Relaxed structures from a DFT study of an O vacancy in a stack of amorphous SiO2 between W(110) electrodes with 1.8 more O per nm²

They can include metastable forms and reference structures, such as a clean host or a free molecule. Learned potentials proposed many of the starting structures, and made any amorphous part.

A periodic cell (O87Si42W80), relaxed in HSE06:
209
Lattice="10.3903 0 0 -0.9665 10.9352 0 -0.2517 0.1854 28.5245" pbc="T T T"
W 4.714 1.207 0.005
W 7.133 3.394 0.013
W 4.329 6.794 0.011
W 9.151 10.754 0.035
W 9.805 2.621 0.052
W 1.87 4.657 0.081
W 6.985 6.102 0.085
W 1.52 7.486 0.074
W 9.409 8.005 0.09
W 4.054 9.527 0.074
W 3.513 0.301 2.18
W 0.885 0.93 2.201
W 8.607 1.639 2.161
W 5.949 2.346 2.2
W 3.315 3.009 2.21
W 0.634 3.655 2.195
W 8.383 4.354 2.204
W 5.704 5.059 2.204
W 3.067 5.753 2.209
W 0.413 6.392 2.23
W 8.145 7.07 2.185
W 5.469 7.801 2.212
W 2.819 8.501 2.214
W 0.169 9.146 2.228
W 7.879 9.823 2.176
W 5.23 10.55 2.236
W 7.397 0.624 4.445
W 2.099 1.978 4.429
W 7.165 3.345 4.428
W 1.851 4.708 4.44
W 9.585 5.401 4.412
W 6.921 6.075 4.445
W 4.257 6.779 4.426
W 1.619 7.445 4.444
W 9.347 8.144 4.439
W 6.691 8.815 4.423
W 1.367 10.192 4.444
W 9.102 10.872 4.431
W 4.747 1.302 4.45
W 9.82 2.654 4.456
W 4.493 4.04 4.451
W 4.009 9.522 4.453
W 0.639 3.688 6.634
W 8.137 7.127 6.637
W 5.453 7.798 6.643
W 3.552 0.263 6.704
W 0.883 0.948 6.697
W 8.62 1.655 6.692
W 5.955 2.331 6.732
W 3.305 3.006 6.685
W 8.362 4.37 6.678
W 5.711 5.062 6.658
W 3.029 5.749 6.713
W 0.397 6.404 6.666
W 2.813 8.475 6.663
W 0.19 9.119 6.68
W 7.917 9.887 6.651
W 5.236 10.544 6.708
W 4.226 6.859 8.718
W 1.999 1.976 8.796
W 7.171 3.389 8.808
W 1.841 4.724 8.847
W 9.622 5.38 8.758
W 6.954 6.151 8.836
W 9.357 8.142 8.83
W 6.703 8.807 8.772
W 1.445 10.106 8.836
W 9.121 10.78 8.849
W 9.778 2.688 8.887
W 4.087 9.474 8.914
W 7.391 0.616 9.039
W 4.722 1.319 9.007
W 4.448 3.994 8.998
W 1.598 7.462 9.223
O 2.99 0.679 10.008
O 6.184 4.604 10.247
O 0.429 1.483 10.3
O 8.218 2.452 10.42
O 3.176 4.764 10.57
O 4.514 2.661 10.684
Si 7.588 7.822 10.905
Si 6.028 9.896 10.9
O 1.371 7.357 11.126
Si 6.912 5.543 11.442
O 9.172 7.539 11.386
O 4.398 9.684 11.384
Si 3.448 3.51 11.593
Si 0.759 1.897 11.874
O 2.097 2.751 11.971
Si 8.395 3.015 11.971
O 8.082 4.594 12.046
O 6.897 8.908 11.972
Si 0.182 7.569 12.208
O 9.92 2.783 12.403
O 5.816 5.873 12.576
O 0.894 0.617 12.803
O 0.231 9.028 12.849
Si 3.888 10.071 12.886
O 2.354 10.522 12.93
O 7.417 2.277 12.987
O 4.046 4.007 13
O 5.722 0.402 13.317
Si 0.834 10.382 13.42
O 0.287 6.544 13.493
Si 4.884 5.193 13.697
O 4.2 8.864 13.896
Si 6.841 1.239 14.066
O 3.942 6.296 14.363
O 8.016 0.278 14.623
O 5.777 4.591 14.867
Si 3.636 7.77 14.917
Si 0.687 6.995 15.015
O 2.038 7.878 14.95
O 0.703 10.413 15.026
O 6.148 2.018 15.299
O -0.408 8.02 15.602
Si 6.105 3.487 15.967
Si 8.532 0.139 16.148
O 0.905 5.84 16.109
Si -0.108 9.526 16.114
O 8.833 10.143 16.321
O 7.602 3.87 16.445
O 4.233 8.061 16.382
O 8.912 1.585 16.686
O -0.125 3.68 16.904
O 6.399 10.447 17.042
O 5.001 3.483 17.143
Si 8.806 3.086 17.18
Si 0.95 4.791 17.332
O 2.467 4.248 17.417
O 0.725 9.524 17.486
O 5.105 0.348 18.037
Si 4.206 7.908 17.988
Si 3.725 3.552 18.145
O 4.873 6.475 18.3
Si 5.524 10.507 18.363
O 2.685 8.1 18.54
O 3.254 2.079 18.611
O 8.42 3.109 18.728
O 5.149 8.985 18.742
O 0.501 5.325 18.803
Si 1.489 9.169 18.852
Si 4.056 0.811 19.186
O 4.208 4.33 19.487
O 2.088 10.528 19.501
O 7.214 0.337 19.599
O 6.751 5.049 19.635
Si 5.222 5.587 19.607
O 0.424 8.58 19.912
Si 7.824 3.882 19.997
Si 0.254 5.006 20.382
O 4.935 1.207 20.493
O 9.12 4.537 20.699
Si 6.527 1.22 20.791
O 7.079 2.741 20.865
O 1.341 3.897 20.885
O 4.911 6.503 20.887
O 0.461 6.344 21.243
Si 0.281 7.933 21.389
O 9.236 8.276 22.05
O 4.096 8.773 22.066
O 6.859 0.529 22.207
Si 5.085 7.482 22.152
O 6.646 7.857 22.282
O 1.466 8.47 22.327
Si 1.957 3.63 22.369
O 2.927 2.354 22.621
O 2.82 4.926 22.767
O 9.25 1.475 22.858
Si 2.767 9.216 22.899
O 2.539 10.805 22.859
Si 7.966 8.402 23.037
Si 8.047 0.47 23.287
O 0.666 3.412 23.332
O 7.681 9.931 23.432
O 4.63 6.685 23.466
Si 2.844 1.099 23.694
Si 0.045 2.012 23.84
O 1.209 0.89 23.865
Si 3.788 5.414 23.946
O 4.871 4.291 24.377
O 8.261 7.615 24.426
O 2.946 8.788 24.442
O 7.492 0.961 24.743
O 7.332 3.565 24.941
O 2.888 5.792 25.208
O 9.68 2.307 25.251
Si 6.07 4.436 25.443
Si 8.089 2.262 25.499
O 6.556 5.979 25.558
Si 7.899 6.855 25.793
Si 2.509 8.823 25.976
Si 3.307 1.023 26.156
O 1.504 7.575 26.341
O 1.763 10.265 26.275
O 1.855 1.86 26.396
O 9.112 5.939 26.351
Si 2.129 5.969 26.622
O 5.558 3.892 26.874
O 3.852 8.531 26.875
O 7.9 2.285 27.14
O 7.539 7.857 27.078
O 7.28 10.572 27.369
W 9.392 5.511 28.223
W 1.798 2.153 28.253
W 7.072 0.804 28.501
W 4.263 4.326 28.509
W 6.455 9.073 28.498
W 1.101 10.356 28.512

A periodic cell (O87Si42W80), relaxed in HSE06:
209
Lattice="10.3903 0 0 -0.9665 10.9352 0 -0.2517 0.1854 28.5245" pbc="T T T"
W 4.709 1.208 -0.001
W 9.801 2.623 0.044
W 7.126 3.394 0.007
W 4.323 6.794 0.004
W 9.145 10.754 0.026
W 1.864 4.657 0.075
W 6.978 6.102 0.075
W 1.514 7.486 0.066
W 9.403 8.007 0.082
W 4.047 9.527 0.067
W 3.506 0.301 2.172
W 0.877 0.931 2.191
W 8.6 1.64 2.154
W 5.942 2.348 2.192
W 3.308 3.009 2.202
W 0.627 3.656 2.187
W 8.375 4.354 2.196
W 5.697 5.059 2.198
W 3.061 5.753 2.202
W 0.405 6.392 2.222
W 8.137 7.07 2.175
W 5.462 7.801 2.206
W 2.813 8.501 2.205
W 0.161 9.146 2.218
W 7.871 9.824 2.167
W 5.222 10.551 2.228
W 7.387 0.625 4.435
W 4.739 1.302 4.443
W 2.091 1.979 4.418
W 9.811 2.656 4.447
W 7.156 3.346 4.421
W 4.486 4.041 4.446
W 1.845 4.709 4.431
W 9.576 5.401 4.402
W 6.913 6.075 4.439
W 4.25 6.779 4.42
W 1.613 7.444 4.435
W 9.337 8.144 4.426
W 6.681 8.815 4.414
W 4.001 9.521 4.447
W 1.36 10.193 4.432
W 9.094 10.874 4.42
W 0.631 3.688 6.625
W 0.391 6.402 6.65
W 8.125 7.126 6.625
W 5.447 7.794 6.643
W 7.904 9.894 6.637
W 3.542 0.263 6.694
W 0.874 0.949 6.686
W 8.612 1.657 6.683
W 5.947 2.328 6.723
W 3.294 3.006 6.673
W 8.351 4.375 6.673
W 5.701 5.061 6.655
W 3.021 5.75 6.708
W 2.805 8.474 6.654
W 0.182 9.121 6.658
W 5.227 10.546 6.699
W 9.611 5.395 8.75
W 4.217 6.858 8.717
W 1.992 1.972 8.787
W 7.162 3.389 8.795
W 1.826 4.723 8.836
W 9.359 8.156 8.776
W 6.701 8.823 8.765
W 1.427 10.101 8.828
W 9.11 10.781 8.837
W 9.769 2.689 8.875
W 6.968 6.177 8.866
W 4.073 9.467 8.899
W 7.375 0.619 9.035
W 4.708 1.316 8.998
W 4.431 3.982 8.979
W 1.566 7.454 9.248
O 2.98 0.67 9.999
O 6.161 4.586 10.223
O 0.431 1.489 10.286
O 8.212 2.441 10.406
O 3.166 4.76 10.553
O 4.507 2.654 10.675
Si 7.638 7.852 10.906
Si 5.991 9.901 10.888
O 1.289 7.328 11.13
Si 6.922 5.527 11.399
O 4.369 9.686 11.386
Si 3.449 3.512 11.583
O 9.067 7.445 11.652
Si 0.766 1.891 11.863
O 6.871 8.917 11.943
O 2.104 2.745 11.975
Si 8.402 3.01 11.954
O 8.092 4.586 12.011
Si 0.156 7.533 12.281
O 9.926 2.776 12.388
O 5.86 5.875 12.564
O 0.89 0.599 12.777
O 0.276 9.011 12.873
Si 3.889 10.089 12.893
O 7.424 2.293 12.985
O 4.063 4.027 12.976
O 2.363 10.56 12.96
O 5.751 0.41 13.293
Si 0.838 10.386 13.427
O 0.36 6.521 13.558
Si 4.906 5.208 13.679
O 4.21 8.895 13.911
Si 6.852 1.253 14.062
O 3.963 6.325 14.322
O 8.036 0.31 14.628
O 5.766 4.602 14.873
Si 3.67 7.782 14.924
O 2.075 7.9 15.014
O 0.689 10.436 15.032
Si 0.731 7.006 15.071
O 6.138 2.025 15.286
O -0.384 8.028 15.623
Si 6.097 3.49 15.965
Si -0.105 9.54 16.126
Si 8.535 0.147 16.157
O 0.943 5.865 16.173
O 8.826 10.138 16.33
O 7.595 3.859 16.449
O 4.298 8.044 16.382
O 8.918 1.581 16.726
O -0.129 3.695 16.89
O 6.386 10.452 17.027
O 4.996 3.475 17.146
Si 8.808 3.093 17.187
Si 0.953 4.782 17.361
O 2.464 4.226 17.451
O 0.731 9.551 17.497
O 5.102 0.328 18.047
Si 4.23 7.902 17.988
Si 3.732 3.537 18.163
O 4.876 6.464 18.315
Si 5.53 10.501 18.362
O 2.701 8.109 18.515
O 3.264 2.065 18.632
O 8.444 3.14 18.739
O 5.173 8.976 18.748
O 0.488 5.302 18.83
Si 1.501 9.165 18.851
Si 4.063 0.795 19.203
O 4.224 4.315 19.502
O 2.095 10.514 19.526
O 7.227 0.34 19.588
Si 5.228 5.58 19.622
O 6.761 5.053 19.654
O 0.441 8.552 19.902
Si 7.832 3.887 20.015
Si 0.253 4.993 20.41
O 4.948 1.191 20.505
O 9.119 4.533 20.742
Si 6.542 1.212 20.789
O 7.084 2.735 20.865
O 1.342 3.882 20.902
O 4.914 6.495 20.901
O 0.474 6.334 21.264
Si 0.287 7.924 21.387
O 9.235 8.266 22.035
O 4.091 8.773 22.061
O 6.884 0.516 22.2
Si 5.086 7.487 22.156
O 6.643 7.877 22.283
O 1.46 8.477 22.329
Si 1.968 3.63 22.382
O 2.941 2.358 22.633
O 2.831 4.932 22.761
O 9.262 1.487 22.861
Si 2.765 9.219 22.896
O 2.545 10.807 22.86
Si 7.974 8.405 23.031
Si 8.067 0.47 23.285
O 0.684 3.419 23.357
O 7.714 9.936 23.43
O 4.636 6.696 23.475
Si 2.851 1.099 23.699
O 1.216 0.891 23.867
Si 0.056 2.017 23.851
Si 3.795 5.42 23.945
O 4.876 4.294 24.37
O 8.264 7.612 24.418
O 2.946 8.788 24.438
O 7.5 0.959 24.737
O 7.334 3.563 24.936
O 2.889 5.79 25.205
O 9.683 2.306 25.259
Si 6.072 4.435 25.438
Si 8.09 2.26 25.496
O 6.557 5.978 25.556
Si 7.899 6.856 25.786
Si 2.506 8.823 25.971
Si 3.307 1.023 26.154
O 9.111 5.94 26.346
O 1.5 7.574 26.334
O 1.761 10.264 26.271
O 1.854 1.861 26.39
Si 2.127 5.969 26.616
O 5.555 3.893 26.867
O 3.849 8.53 26.869
O 7.894 2.284 27.137
O 7.536 7.86 27.069
O 7.273 10.573 27.362
W 1.793 2.154 28.248
W 9.386 5.512 28.218
W 7.065 0.803 28.494
W 4.257 4.327 28.501
W 6.448 9.073 28.489
W 1.095 10.356 28.505

A periodic cell (O88Si42W80), relaxed in HSE06:
210
Lattice="10.3903 0 0 -0.9665 10.9352 0 -0.2517 0.1854 28.5245" pbc="T T T"
W 7.15 3.407 0.028
W 4.345 6.807 0.018
W 1.368 10.18 0.019
W 4.739 1.22 0.064
W 9.82 2.632 0.07
W 1.886 4.676 0.09
W 7.004 6.112 0.099
W 1.541 7.498 0.082
W 9.426 8.017 0.106
W 4.07 9.535 0.086
W 9.164 10.764 0.053
W 3.525 0.309 2.21
W 0.896 0.942 2.224
W 8.623 1.651 2.18
W 5.969 2.363 2.228
W 3.326 3.021 2.228
W 0.649 3.672 2.212
W 8.399 4.367 2.22
W 5.716 5.072 2.216
W 3.081 5.765 2.221
W 0.428 6.404 2.243
W 8.16 7.082 2.2
W 5.483 7.813 2.226
W 2.835 8.511 2.229
W 0.182 9.155 2.246
W 7.895 9.835 2.194
W 5.246 10.56 2.254
W 2.112 1.99 4.447
W 7.178 3.358 4.443
W 9.598 5.413 4.426
W 4.269 6.789 4.44
W 6.704 8.825 4.438
W 9.115 10.882 4.448
W 7.411 0.634 4.463
W 4.761 1.313 4.469
W 9.834 2.666 4.473
W 4.504 4.052 4.467
W 1.863 4.721 4.456
W 6.935 6.086 4.458
W 1.632 7.455 4.46
W 9.36 8.154 4.455
W 4.023 9.533 4.469
W 1.379 10.201 4.464
W 3.565 0.274 6.721
W 0.894 0.959 6.715
W 8.633 1.664 6.708
W 5.967 2.341 6.748
W 3.316 3.017 6.701
W 0.65 3.699 6.65
W 8.376 4.379 6.693
W 5.722 5.072 6.67
W 3.04 5.758 6.727
W 0.408 6.415 6.683
W 8.149 7.136 6.651
W 5.463 7.809 6.653
W 2.824 8.485 6.678
W 0.202 9.129 6.697
W 7.93 9.894 6.668
W 5.248 10.553 6.723
W 4.238 6.869 8.73
W 2.007 1.988 8.812
W 7.181 3.397 8.822
W 9.632 5.383 8.774
W 6.958 6.15 8.836
W 6.71 8.81 8.783
W 1.46 10.118 8.849
W 9.787 2.696 8.906
W 1.85 4.733 8.863
W 9.363 8.147 8.858
W 4.102 9.487 8.931
W 9.134 10.786 8.865
W 4.735 1.329 9.021
W 4.456 4.006 9.014
W 7.404 0.625 9.056
W 1.614 7.477 9.212
O 3.001 0.692 10.021
O 0.434 1.485 10.32
O 6.192 4.615 10.255
O 8.221 2.453 10.434
O 3.175 4.768 10.586
O 4.522 2.671 10.698
Si 7.579 7.815 10.907
Si 6.052 9.897 10.914
O 1.4 7.399 11.126
O 9.201 7.557 11.292
O 4.417 9.682 11.39
Si 6.911 5.547 11.459
Si 3.448 3.512 11.605
Si 0.757 1.902 11.894
O 2.103 2.745 11.986
Si 8.389 3.002 11.991
O 6.918 8.904 11.987
O 8.048 4.575 12.088
Si 0.183 7.587 12.173
O 9.922 2.8 12.413
O 5.786 5.896 12.559
O 0.882 0.632 12.841
O 0.156 9.033 12.847
Si 3.861 10.068 12.875
O 2.313 10.465 12.873
O 7.435 2.22 12.997
O 4.038 4.014 13.014
O 5.625 0.442 13.319
O 0.264 6.542 13.44
Si 0.81 10.366 13.416
Si 4.882 5.204 13.695
O 4.18 8.876 13.901
Si 6.793 1.214 14.069
O 3.954 6.3 14.386
O 7.9 0.172 14.621
O 5.808 4.599 14.835
O 2.019 7.844 14.926
Si 3.62 7.774 14.917
Si 0.665 6.964 14.968
O 0.731 10.368 15.027
O 6.144 2.025 15.303
O -0.42 7.982 15.584
Si 6.111 3.504 15.949
O 0.866 5.765 16.014
Si -0.116 9.487 16.096
Si 7.545 11.036 16.115
O 8.829 10.126 16.249
O 7.61 3.885 16.424
O 4.195 8.083 16.388
O 8.906 1.583 16.538
O -0.134 3.634 16.96
Si 8.784 3.042 17.143
O 4.993 3.522 17.112
O 6.461 10.429 17.116
Si 0.93 4.785 17.29
O 2.45 4.255 17.395
O 0.671 9.472 17.495
O 5.15 0.369 18.034
Si 4.179 7.907 17.991
Si 3.715 3.56 18.113
O 4.853 6.475 18.289
Si 5.537 10.493 18.4
O 2.657 8.083 18.547
O 3.264 2.078 18.563
O 8.318 2.965 18.672
O 0.475 5.406 18.724
O 5.117 8.979 18.754
Si 1.47 9.163 18.853
Si 4.065 0.818 19.156
O 2.088 10.538 19.436
O 4.182 4.326 19.466
O 6.732 4.997 19.555
Si 5.215 5.567 19.578
O 7.206 0.286 19.669
Si 7.782 3.814 19.925
O 0.441 8.619 19.968
Si 0.205 5.024 20.284
O 4.915 1.198 20.487
O 9.101 4.471 20.567
Si 6.5 1.203 20.821
O 1.331 3.951 20.761
O 7.051 2.726 20.865
O 4.95 6.462 20.883
O 0.328 6.327 21.199
Si 0.25 7.911 21.41
O 4.078 8.732 22.026
Si 5.077 7.449 22.147
O 9.221 8.313 22.073
Si 1.934 3.624 22.229
O 6.811 0.552 22.261
O 2.842 2.286 22.318
O 6.633 7.832 22.315
O 1.47 8.275 22.39
O 2.368 10.693 22.599
O 2.851 4.848 22.718
O 9.244 1.45 22.845
Si 2.735 9.151 22.85
Si 7.947 8.407 23.059
O 0.66 3.402 23.213
Si 8.026 0.477 23.312
Si 2.807 1.059 23.385
O 4.573 6.672 23.454
O 7.634 9.928 23.451
O 1.237 0.922 23.83
Si 0.05 2.024 23.79
Si 3.762 5.375 23.927
O 4.877 4.3 24.387
O 8.269 7.629 24.446
O 2.965 8.893 24.425
O 3.727 1.248 24.706
O 7.523 0.985 24.776
O 7.35 3.592 24.95
O 9.713 2.351 25.209
O 2.815 5.747 25.161
Si 6.076 4.449 25.45
Si 8.125 2.297 25.504
O 6.557 5.996 25.564
Si 7.903 6.863 25.808
Si 2.552 8.856 25.969
Si 3.385 1.02 26.313
O 1.554 7.601 26.334
O 1.812 10.288 26.324
O 1.928 1.844 26.448
O 9.117 5.947 26.362
Si 2.149 5.981 26.616
O 5.578 3.907 26.886
O 3.893 8.557 26.866
O 7.942 2.31 27.147
O 7.549 7.866 27.097
O 7.296 10.583 27.385
W 9.408 5.524 28.233
W 1.801 2.17 28.295
W 7.095 0.82 28.519
W 4.28 4.341 28.517
W 6.468 9.085 28.513
